Relaxed structures from a DFT study of a vacancy of S next to a vacancy of W in WS2 (P63/mmc); 2H polytype, at the measured lattice

They can include metastable forms, forms that only their symmetry keeps from distorting, and reference structures, such as a clean host or a free molecule. Many lattices were held, and may come from another functional. Learned potentials proposed many of the starting structures, and made any amorphous part.

A supercell with the defect (79 S and 39 W atoms), relaxed in r2SCAN:
118
Lattice="6.306 -10.9223 0 3.153 0 12.323 -11.0355 -8.1917 0" pbc="T T T"
S -3.153 -18.202 1.506
S -4.731 -15.473 1.512
S -1.578 -15.472 1.514
S -6.31 -12.74 1.514
S -3.156 -12.742 1.516
S -0.002 -12.743 1.516
S 3.155 -12.741 1.513
S -7.88 -10.012 1.511
S -4.733 -10.011 1.517
S -1.58 -10.012 1.516
S 1.574 -10.012 1.516
S 4.728 -10.016 1.511
S -6.307 -7.283 1.515
S -3.155 -7.282 1.516
S -0.002 -7.281 1.514
S 3.152 -7.281 1.513
S -4.73 -4.55 1.514
S -1.578 -4.551 1.509
S 1.577 -4.55 1.51
S -0.004 -1.819 1.503
W -4.729 -17.295 3.077
W -1.578 -17.295 3.079
W -6.307 -14.561 3.079
W -3.154 -14.563 3.081
W -0.001 -14.564 3.081
W -7.885 -11.83 3.083
W -4.733 -11.831 3.082
W -1.578 -11.832 3.083
W 1.577 -11.833 3.081
W 4.731 -11.833 3.08
W -9.459 -9.102 3.07
W -6.309 -9.101 3.085
W -3.155 -9.102 3.083
W -0.002 -9.102 3.082
W 3.153 -9.102 3.079
W -4.731 -6.371 3.081
W -1.578 -6.369 3.08
W 1.575 -6.369 3.08
W -3.152 -3.641 3.079
W 0 -3.64 3.074
S -3.154 -18.209 4.643
S -4.731 -15.474 4.645
S -1.578 -15.476 4.647
S -6.309 -12.743 4.65
S -3.157 -12.742 4.649
S -0.001 -12.743 4.648
S 3.154 -12.743 4.646
S -1.578 -10.012 4.649
S 1.576 -10.012 4.647
S 4.73 -10.012 4.643
S -3.154 -7.28 4.648
S -0.001 -7.28 4.646
S 3.153 -7.28 4.645
S -4.729 -4.55 4.647
S -1.574 -4.548 4.645
S 1.574 -4.549 4.648
S 0.005 -1.819 4.642
S -7.89 -10.009 4.651
S -4.732 -10.011 4.652
S -6.308 -7.28 4.65
S 4.757 -11.838 7.648
S 6.325 -9.144 7.647
S -1.605 -17.377 7.704
S -3.159 -14.564 7.676
S -0.016 -14.582 7.679
S 3.174 -14.55 7.675
S 1.569 -11.851 7.675
S -4.785 -11.795 7.711
S -1.592 -11.84 7.677
S -3.099 -9.069 7.677
S 0.018 -9.113 7.674
S 3.166 -9.135 7.674
S -6.234 -9.049 7.682
S 1.583 -6.41 7.673
S 4.74 -6.426 7.674
S -4.691 -6.336 7.675
S -1.541 -6.333 7.674
S 3.156 -3.717 7.683
S 0.073 -3.565 7.703
W -1.598 -15.498 9.242
W 1.594 -15.452 9.243
W -0.013 -12.757 9.242
W -3.179 -12.737 9.242
W 3.159 -12.74 9.243
W 6.294 -12.631 9.243
W 7.785 -10.061 9.241
W -1.552 -10.018 9.243
W 1.584 -10.034 9.242
W 4.759 -10.041 9.242
W -4.705 -9.916 9.243
W -6.248 -7.27 9.242
W 0.012 -7.292 9.243
W 3.163 -7.319 9.242
W 6.32 -7.31 9.242
W -3.111 -7.248 9.243
W 1.608 -4.597 9.244
W 4.667 -4.612 9.241
W -1.544 -4.511 9.243
S 2.234 -1.291 9.242
S -1.604 -17.377 10.779
S -3.159 -14.564 10.808
S -0.017 -14.582 10.806
S 3.174 -14.55 10.811
S 1.569 -11.851 10.81
S -4.785 -11.796 10.772
S -1.592 -11.84 10.808
S 4.757 -11.837 10.837
S -6.234 -9.051 10.802
S -3.099 -9.069 10.808
S 0.019 -9.113 10.811
S 3.167 -9.135 10.81
S 6.326 -9.144 10.837
S 1.584 -6.41 10.813
S 4.74 -6.425 10.81
S -4.691 -6.336 10.81
S -1.54 -6.333 10.811
S 3.156 -3.718 10.802
S 0.073 -3.564 10.783
